Relaxed surfaces of AgAl4Ti4Ga7 (Pmmm)

Miller indices refer to the conventional cell with roughly a = 3.9 Å, b = 3.9 Å, c = 16.6 Å. A slab's termination, or an adsorbate's site, needn't be the most stable one. Unless it was free, the lattice is the bulk crystal's, which may come from another functional.

A (001) slab (1 Ag, 4 Al, 7 Ga and 4 Ti atoms), relaxed in r2SCAN with the first 8 atoms held:
16
Lattice="3.7887 0 0 0 3.8439 0 0 0 29.7392" pbc="T T F"
Ga 1.894 0 11.667
Al 0 1.922 11.67
Ga 0 0 13.788
Ti 1.894 1.922 13.91
Al 1.894 0 15.896
Ga 0 1.922 15.896
Ti 1.894 1.922 17.881
Ga 0 0 18.003
Ag 0 1.922 7.179
Al 1.894 0 7.411
Ga 1.894 1.922 9.38
Ti 0 0 9.55
Al 0 1.922 20.136
Ga 1.894 0 20.162
Ti 0 0 22.216
Ga 1.894 1.922 22.486

A (001) slab (1 Ag, 4 Al, 7 Ga and 4 Ti atoms), relaxed in r2SCAN with the first 7 atoms held:
16
Lattice="3.7887 0 0 0 3.8439 0 0 0 29.6733" pbc="T T F"
Al 1.894 0 11.67
Ag 0 1.922 11.67
Ga 1.894 1.922 13.722
Ti 0 0 13.862
Ga 1.894 0 15.987
Al 0 1.922 15.991
Ga 0 0 18.108
Ga 1.894 0 7.483
Al 0 1.922 7.486
Ti 0 0 9.485
Ga 1.894 1.922 9.646
Ti 1.894 1.922 18.239
Al 1.894 0 20.213
Ga 0 1.922 20.223
Ti 1.894 1.922 22.08
Ga 0 0 22.411

A (114) slab (5 Ag, 20 Al, 35 Ga and 20 Ti atoms), relaxed in r2SCAN:
80
Lattice="5.3972 0 0 -0.156 20.2139 0 0 0 23.9874" pbc="T T F"
Ga 4.085 5.137 7.096
Al 1.405 5.156 7.137
Ga 0.095 2.649 7.17
Ga 2.695 7.643 7.211
Ga 2.715 12.687 7.23
Ag 4.072 15.199 7.185
Al 1.356 15.207 7.258
Ga -0.081 18.005 7.37
Al 1.448 0.17 7.549
Ga 4.07 0.19 7.524
Ti 0.016 7.507 7.497
Al 1.383 10.095 7.536
Ti 0.013 12.563 7.516
Ti 2.776 2.724 7.588
Ga 4.146 10.056 7.554
Ti 2.61 17.774 7.59
Ga 1.434 3.665 9.618
Al 4.172 3.682 9.606
Ga 0.07 6.079 9.642
Ag 1.38 13.728 9.614
Al 4.04 13.738 9.632
Ga 2.643 16.17 9.616
Ti -0.061 16.358 9.633
Ti 2.767 6.058 9.655
Ga 1.422 8.595 9.72
Ti 0.106 1.249 9.835
Ga 2.809 1.169 9.772
Al 4.106 8.595 9.765
Ti 2.75 11.144 9.755
Ga 0.052 11.219 9.809
Ga 1.302 18.872 9.783
Al 3.978 18.87 9.789
Ti 0.121 4.558 11.848
Ga 2.821 4.671 11.941
Ga 0.041 14.785 11.872
Ti 2.743 14.874 11.946
Al 1.486 2.183 11.994
Ga 4.184 2.183 11.994
Al 1.446 7.186 11.983
Ga 4.155 7.177 11.999
Ti 0.072 9.705 12.041
Al 1.408 12.29 11.994
Ag 4.106 12.29 11.994
Al 1.37 17.393 12.004
Ga 4.058 17.402 11.989
Ga -0.005 19.908 12.047
Ga 2.774 9.794 12.115
Ti 2.695 20.021 12.139
Ti 2.866 3.117 14.152
Ga 0.162 3.196 14.216
Ga 1.514 5.708 14.205
Al 4.235 5.709 14.198
Ti 0.065 13.436 14.233
Ga 2.764 13.36 14.179
Al 4.107 15.984 14.222
Ga 1.393 15.984 14.267
Ti 0.048 18.521 14.332
Ga 2.746 18.5 14.346
Ga 1.538 0.7 14.37
Al 4.197 0.683 14.382
Ti 2.877 8.221 14.354
Ga 0.173 8.409 14.371
Al 4.173 10.842 14.356
Ag 1.436 10.851 14.373
Ti 0.195 1.642 16.4
Al 1.524 4.196 16.438
Ti 0.206 6.806 16.398
Ga 4.067 14.523 16.433
Ga 4.298 4.175 16.464
Ti 2.803 12.016 16.471
Al 1.433 14.484 16.451
Ti 2.8 17.073 16.49
Ga 2.897 6.574 16.618
Al 1.459 9.373 16.729
Ga 2.876 1.717 16.818
Ag 4.141 9.38 16.803
Ga 0.1 11.893 16.758
Ga 0.12 16.936 16.776
Al 1.411 19.424 16.85
Ga 4.128 19.443 16.892

A (112) slab (4 Ag, 16 Al, 28 Ga and 16 Ti atoms), relaxed in r2SCAN:
64
Lattice="5.3972 0 0 -0.078 17.9229 0 0 0 25.021" pbc="T T F"
Ga 4.043 11.618 7.652
Al 1.351 11.658 7.667
Ga 2.67 9.249 7.83
Ga 2.657 0.635 7.981
Ti 5.341 0.422 8.118
Ti -0.01 9.296 8.152
Ga 4.062 6.939 8.348
Al 1.378 6.956 8.383
Ag 1.394 15.895 8.464
Al 4.034 15.875 8.554
Ga 0.075 4.623 9.024
Ga 0.029 13.585 9.037
Ti 2.738 13.355 9.348
Ti 2.75 4.755 9.376
Ga 4.081 2.287 9.653
Al 1.341 2.235 9.777
Ga 1.429 10.847 10.135
Al 4.111 10.886 10.151
Ga -0.024 17.425 10.527
Ga 0.059 8.453 10.597
Ti 2.676 17.548 10.567
Ti 2.761 8.406 10.657
Al 4.155 6.14 11.15
Ga 1.426 6.141 11.172
Al 1.385 15.049 11.174
Ag 4.107 15.039 11.183
Ga 2.83 3.736 11.808
Ti 0.13 3.882 11.924
Ti 0.077 12.586 11.925
Ga 2.779 12.684 11.943
Ga 1.475 1.344 12.331
Al 4.185 1.341 12.344
Al 1.446 10.082 12.677
Ga 4.156 10.08 12.69
Ti 0.104 7.541 13.097
Ga 2.774 16.662 13.078
Ti 0.079 16.76 13.096
Ga 2.801 7.687 13.213
Ga 4.205 5.282 13.849
Ag 1.446 14.307 13.838
Al 4.169 14.297 13.846
Al 1.476 5.284 13.871
Ga 0.175 2.97 14.424
Ti 2.87 3.017 14.364
Ti 2.878 11.799 14.454
Ga 0.18 11.921 14.494
Al 1.521 0.537 14.87
Ga 4.202 0.576 14.886
Al 4.291 9.189 15.244
Ga 1.55 9.136 15.368
Ti 2.882 6.668 15.645
Ti 2.815 15.991 15.673
Ga 0.159 6.8 15.997
Ga 0.127 15.761 15.984
Al 1.52 13.472 16.467
Al 4.253 4.468 16.638
Ag 4.159 13.451 16.557
Ga 1.569 4.484 16.673
Ti 0.244 2.127 16.869
Ti 0.291 11.001 16.903
Ga 2.974 10.788 17.04
Ga 2.961 2.174 17.191
Ga 1.51 17.728 17.369
Al 4.202 17.688 17.353

A (001) slab (1 Ag, 4 Al, 7 Ga and 4 Ti atoms), relaxed in RPBE with the first 8 atoms held:
16
Lattice="3.858 0 0 0 3.9097 0 0 0 30.0079" pbc="T T F"
Ga 1.929 0 11.733
Al 0 1.955 11.745
Ga 0 0 13.899
Ti 1.929 1.955 14.03
Al 1.929 0 16.049
Ga 0 1.955 16.049
Ti 1.929 1.955 18.068
Ga 0 0 18.199
Ag 0 1.955 7.147
Al 1.929 0 7.419
Ga 1.929 1.955 9.429
Ti 0 0 9.588
Ga 1.929 0 20.407
Al 0 1.955 20.375
Ti 0 0 22.468
Ga 1.929 1.955 22.812

A (001) slab with H added as an adsorbate (2 Ag, 8 Al, 14 Ga, 1 H and 8 Ti atoms), relaxed in RPBE with the first 24 atoms held:
33
Lattice="3.858 3.9097 0 -3.858 3.9097 0 0 0 30.0079" pbc="T T F"
Ag 0 1.955 5.897
Ag 0 5.865 5.897
Al -1.929 3.91 6.169
Al 1.929 3.91 6.169
Ga -1.929 1.955 8.179
Ga 1.929 1.955 8.179
Ti 0 0 8.338
Ti 0 3.91 8.338
Al 0 1.955 10.495
Ga -1.929 3.91 10.483
Ga 1.929 3.91 10.483
Al 0 5.865 10.495
Ga 0 0 12.649
Ga 0 3.91 12.649
Ti -1.929 1.955 12.78
Ti 1.929 1.955 12.78
Ga 0 1.955 14.799
Al -1.929 3.91 14.799
Al 1.929 3.91 14.799
Ga 0 5.865 14.799
Ti -1.929 1.955 16.818
Ti 1.929 1.955 16.818
Ga 0 0 16.949
Ga 0 3.91 16.949
Al -0.04 1.958 19.128
Ga -1.929 3.944 19.1
Ga 1.929 3.885 19.122
Al 0.04 5.867 19.128
Ti -3.736 3.915 21.23
Ti -0.122 3.915 21.23
Ga 1.929 2.116 21.499
Ga 1.929 5.664 21.613
H -1.929 3.668 22.07

A (001) slab with H added as an adsorbate (2 Ag, 8 Al, 14 Ga, 1 H and 8 Ti atoms), relaxed in RPBE with the first 24 atoms held:
33
Lattice="3.858 3.9097 0 -3.858 3.9097 0 0 0 30.0079" pbc="T T F"
Ag 0 1.955 5.897
Ag 0 5.865 5.897
Al -1.929 3.91 6.169
Al 1.929 3.91 6.169
Ga -1.929 1.955 8.179
Ga 1.929 1.955 8.179
Ti 0 0 8.338
Ti 0 3.91 8.338
Al 0 1.955 10.495
Ga -1.929 3.91 10.483
Ga 1.929 3.91 10.483
Al 0 5.865 10.495
Ga 0 0 12.649
Ga 0 3.91 12.649
Ti -1.929 1.955 12.78
Ti 1.929 1.955 12.78
Ga 0 1.955 14.799
Al -1.929 3.91 14.799
Al 1.929 3.91 14.799
Ga 0 5.865 14.799
Ti -1.929 1.955 16.818
Ti 1.929 1.955 16.818
Ga 0 0 16.949
Ga 0 3.91 16.949
Al 0.03 1.955 19.077
Al -0.015 5.865 19.101
Ga -1.925 3.874 19.164
Ga 1.933 3.946 19.164
Ti 0.004 0.151 21.249
Ti 0.004 3.758 21.249
Ga -1.758 5.865 21.503
Ga 1.711 5.865 21.648
H -0.222 1.955 22.095

A (001) slab with H added as an adsorbate (2 Ag, 8 Al, 14 Ga, 1 H and 8 Ti atoms), relaxed in RPBE with the first 24 atoms held:
33
Lattice="3.858 3.9097 0 -3.858 3.9097 0 0 0 30.0079" pbc="T T F"
Ag 0 1.955 5.897
Ag 0 5.865 5.897
Al -1.929 3.91 6.169
Al 1.929 3.91 6.169
Ga -1.929 1.955 8.179
Ga 1.929 1.955 8.179
Ti 0 0 8.338
Ti 0 3.91 8.338
Al 0 1.955 10.495
Ga -1.929 3.91 10.483
Ga 1.929 3.91 10.483
Al 0 5.865 10.495
Ga 0 0 12.649
Ga 0 3.91 12.649
Ti -1.929 1.955 12.78
Ti 1.929 1.955 12.78
Ga 0 1.955 14.799
Al -1.929 3.91 14.799
Al 1.929 3.91 14.799
Ga 0 5.865 14.799
Ti -1.929 1.955 16.818
Ti 1.929 1.955 16.818
Ga 0 0 16.949
Ga 0 3.91 16.949
Al 0 1.956 19.116
Al 0 5.864 19.116
Ga -1.926 3.91 19.156
Ga 1.926 3.91 19.156
Ti 0 3.91 21.181
Ti 0 0 21.276
Ga -1.929 1.955 21.607
Ga 1.929 1.955 21.607
H 0 0 23.035
